Relaxed surfaces of TaWV (I4mm)

Miller indices refer to the conventional cell with roughly a = 3.1 Å, c = 9.5 Å. A slab's termination, or an adsorbate's site, needn't be the most stable one. Unless it was free, the lattice is the bulk crystal's, which may come from another functional.

A (110) slab (7 Ta, 7 V and 7 W atoms), relaxed in r2SCAN:
21
Lattice="4.4513 0 0 -2.2257 4.7496 0 0 0 28.2539" pbc="T T F"
W 0 3.045 7.524
Ta 2.226 4.692 7.494
V 2.226 1.663 7.601
V 0 1.625 9.673
W 2.226 3.094 9.682
Ta 0 4.741 9.669
Ta 0 0.002 11.904
V 2.226 1.641 11.911
W 0 3.081 11.899
V 0 1.636 14.127
W 2.226 3.082 14.127
Ta 0 4.743 14.127
Ta 0 0.002 16.35
V 2.226 1.641 16.343
W 0 3.081 16.355
V 0 1.625 18.581
W 2.226 3.094 18.572
Ta 0 4.741 18.585
V 2.226 1.663 20.653
W 0 3.045 20.73
Ta 2.226 4.692 20.76

A (103) slab (7 Ta, 7 V and 7 W atoms), relaxed in r2SCAN with the first 9 atoms held:
21
Lattice="3.1475 0 0 -1.5738 6.697 0 0 0 28.3973" pbc="T T F"
W 1.574 4.438 11.915
Ta 1.574 0.031 11.972
V 0 2.31 12.018
W 1.574 2.219 14.147
Ta 0 4.509 14.205
V 0 0.091 14.251
W 1.574 0 16.379
Ta 0 2.29 16.437
V 1.574 4.569 16.483
W 0.001 2.207 7.541
Ta 1.573 4.429 7.529
V 1.575 0.076 7.664
V 0 4.51 9.749
W 1.574 6.659 9.688
Ta 1.574 2.264 9.756
W -0.001 4.471 18.644
Ta -0.001 0.083 18.665
V 1.573 2.345 18.687
V 1.573 0.199 20.812
W 0 2.235 20.783
Ta 1.572 4.511 20.869

A (001) slab (3 Ta, 3 V and 3 W atoms), relaxed in r2SCAN with the first 3 atoms held:
9
Lattice="3.1475 0 0 0 3.1475 0 0 0 27.5002" pbc="T T F"
V 1.574 1.574 12.2
W 0 0 13.636
Ta 1.574 1.574 15.301
V 0 0 7.574
W 1.574 1.574 8.856
Ta 0 0 10.55
V 0 0 16.963
W 1.574 1.574 18.44
Ta 0 0 19.95

A (101) slab (5 Ta, 5 V and 5 W atoms), relaxed in r2SCAN with the first 5 atoms held:
15
Lattice="3.1475 0 0 -1.5738 5.0035 0 0 0 28.7968" pbc="T T F"
W 0 0.937 12.383
V 0 4.082 13.426
Ta 1.574 2.022 14.401
W 1.574 4.95 15.371
V 0 3.092 16.413
V 1.574 1.083 7.696
Ta 1.574 4.043 8.41
W 0 1.942 9.389
V 1.574 0.04 10.439
Ta 1.574 3.016 11.429
Ta 1.574 1.009 17.35
W 1.574 3.948 18.395
V 0 1.979 19.349
Ta 0 4.815 20.457
W 1.574 2.612 21.095

A (105) slab (10 Ta, 10 V and 10 W atoms), relaxed in r2SCAN with the first 14 atoms held:
30
Lattice="3.1475 0 0 -1.5738 9.1912 0 0 0 30.567" pbc="T T F"
Ta 0 2.208 11.731
V 1.574 4.407 12.33
W 0 6.497 12.746
Ta 1.574 8.704 13.358
V 1.574 1.712 13.956
W 0 3.802 14.372
Ta 1.574 6.01 14.984
V 0 8.209 15.583
W 0 1.107 15.999
Ta 1.574 3.315 16.611
V 0 5.514 17.209
W 1.574 7.603 17.625
Ta 1.574 0.62 18.237
V 0 2.819 18.836
V 0 3.432 7.64
W 1.574 5.406 7.988
Ta 0 7.591 8.45
V 0 0.518 9.103
W 1.574 2.709 9.482
Ta 0 4.918 10.158
V 1.574 7.108 10.667
W 0 9.177 11.099
W 1.574 4.908 19.305
Ta 0 7.114 19.856
V 0 0.095 20.408
W 1.573 2.215 20.891
Ta -0.001 4.505 21.543
V 1.573 6.714 22.015
W -0.001 8.68 22.44
Ta 0 1.602 22.909

A (102) slab (10 Ta, 10 V and 10 W atoms), relaxed in r2SCAN with the first 12 atoms held:
30
Lattice="3.1475 0 0 0 11.3957 0 0 0 27.5" pbc="T T F"
V 1.574 8.413 11.386
Ta 0 6.17 11.787
W 1.574 3.912 12.179
V 0 1.846 12.697
Ta 1.574 10.998 13.099
W 0 8.741 13.491
V 1.574 6.674 14.009
Ta 0 4.431 14.411
W 1.574 2.174 14.803
V 0 0.107 15.321
Ta 1.574 9.259 15.722
W 0 7.002 16.114
V 0 5.158 7.723
Ta 1.574 2.995 7.927
W 0 0.807 8.321
V 1.574 10.215 8.823
Ta 0 7.962 9.13
W 1.574 5.667 9.554
V 0 3.538 10.089
Ta 1.574 1.334 10.516
W 0 10.481 10.881
V 1.574 4.951 16.6
Ta 0 2.745 16.997
W 1.574 0.461 17.424
V 0 9.718 17.895
Ta 1.574 7.402 18.422
W 0 5.19 18.743
V 1.574 3.222 19.098
Ta 0 0.914 19.556
W 1.574 10.019 19.726
